Relaxed structures from a DFT study of CH3C(CH3)N adsorbed on W(110)

They can include metastable forms and reference structures, such as a clean host or a free molecule. Learned potentials proposed many of the starting structures, and made any amorphous part.

A slab (C3H6NW64), relaxed in rev-vdW-DF2 with the first 32 atoms held:
74
Lattice="10.9878 0 0 -3.6626 10.3594 0 0 0 25" pbc="T T F"
W 0 0 6
W 2.747 0 6
W 5.494 0 6
W 8.241 0 6
W -0.916 2.59 6
W 1.831 2.59 6
W 4.578 2.59 6
W 7.325 2.59 6
W -1.831 5.18 6
W 0.916 5.18 6
W 3.663 5.18 6
W 6.41 5.18 6
W -2.747 7.769 6
W 0 7.769 6
W 2.747 7.769 6
W 5.494 7.769 6
W 0.916 1.295 8.243
W 3.663 1.295 8.243
W 6.41 1.295 8.243
W 9.156 1.295 8.243
W 0 3.885 8.243
W 2.747 3.885 8.243
W 5.494 3.885 8.243
W 8.241 3.885 8.243
W -0.916 6.475 8.243
W 1.831 6.475 8.243
W 4.578 6.475 8.243
W 7.325 6.475 8.243
W -1.831 9.064 8.243
W 0.916 9.064 8.243
W 3.663 9.064 8.243
W 6.41 9.064 8.243
W 0.003 0 10.483
W 5.499 0.009 10.488
W 8.237 0.006 10.498
W -0.915 2.587 10.49
W 1.833 2.59 10.484
W 4.585 2.588 10.499
W 7.345 2.6 10.466
W -1.83 5.179 10.495
W 0.92 5.178 10.49
W 3.662 5.179 10.482
W 6.408 5.179 10.49
W -2.746 7.77 10.488
W -0.006 7.751 10.464
W 2.736 7.772 10.498
W 5.491 7.772 10.487
W -0.898 10.353 10.503
W 5.489 3.897 12.644
W 8.238 3.867 12.649
W -0.903 6.477 12.642
W -1.826 9.062 12.645
W 0.923 1.293 12.654
W 3.604 1.337 12.712
W 6.399 1.268 12.708
W 9.136 1.294 12.658
W -0.002 3.877 12.659
W 2.749 3.892 12.661
W 1.836 6.47 12.657
W 4.58 6.464 12.661
W 7.334 6.468 12.652
W 3.741 9.01 12.673
W 0.935 9.056 12.743
W 6.427 9.067 12.656
N 4.987 0.48 13.996
H 3.473 9.426 14.867
C 1.277 9.749 14.886
H -0.827 10.029 15.368
C 2.583 9.378 15.55
C 0.105 9.693 15.847
H 2.546 8.367 15.976
H -0.042 8.67 16.221
H 2.835 10.101 16.351
H 0.298 10.352 16.715

A slab (C3H6NW64), relaxed in rev-vdW-DF2 with the first 32 atoms held:
74
Lattice="10.9878 0 0 -3.6626 10.3594 0 0 0 25" pbc="T T F"
W 0 0 6
W 2.747 0 6
W 5.494 0 6
W 8.241 0 6
W -0.916 2.59 6
W 1.831 2.59 6
W 4.578 2.59 6
W 7.325 2.59 6
W -1.831 5.18 6
W 0.916 5.18 6
W 3.663 5.18 6
W 6.41 5.18 6
W -2.747 7.769 6
W 0 7.769 6
W 2.747 7.769 6
W 5.494 7.769 6
W 0.916 1.295 8.243
W 3.663 1.295 8.243
W 6.41 1.295 8.243
W 9.156 1.295 8.243
W 0 3.885 8.243
W 2.747 3.885 8.243
W 5.494 3.885 8.243
W 8.241 3.885 8.243
W -0.916 6.475 8.243
W 1.831 6.475 8.243
W 4.578 6.475 8.243
W 7.325 6.475 8.243
W -1.831 9.064 8.243
W 0.916 9.064 8.243
W 3.663 9.064 8.243
W 6.41 9.064 8.243
W 5.488 0.001 10.497
W 8.239 0.001 10.489
W -0.916 2.595 10.486
W 1.834 2.579 10.492
W 4.572 2.595 10.506
W 7.321 2.595 10.497
W -1.828 5.178 10.487
W 0.918 5.178 10.492
W 3.674 5.181 10.492
W 6.427 5.186 10.464
W -2.745 7.768 10.491
W 0.002 7.766 10.486
W 2.742 7.768 10.486
W 5.495 7.771 10.491
W -0.915 10.34 10.463
W 7.324 10.358 10.491
W 0.917 1.295 12.637
W 4.578 6.473 12.637
W 7.32 6.453 12.643
W -1.813 9.075 12.643
W 6.478 1.246 12.671
W 3.676 1.285 12.698
W 9.156 1.291 12.662
W -0.012 3.887 12.663
W 2.672 3.936 12.717
W 5.505 3.875 12.7
W 8.233 3.874 12.665
W -0.916 6.475 12.657
W 1.825 6.484 12.663
W 0.923 9.075 12.665
W 3.666 9.065 12.662
W 6.419 9.057 12.659
N 4.111 2.919 13.974
C 3.323 3.466 14.977
H 2.077 1.691 15.187
H 4.566 5.239 15.212
C 2.447 2.539 15.787
C 3.888 4.6 15.8
H 1.583 3.076 16.204
H 3.085 5.227 16.212
H 3.031 2.124 16.631
H 4.466 4.186 16.65
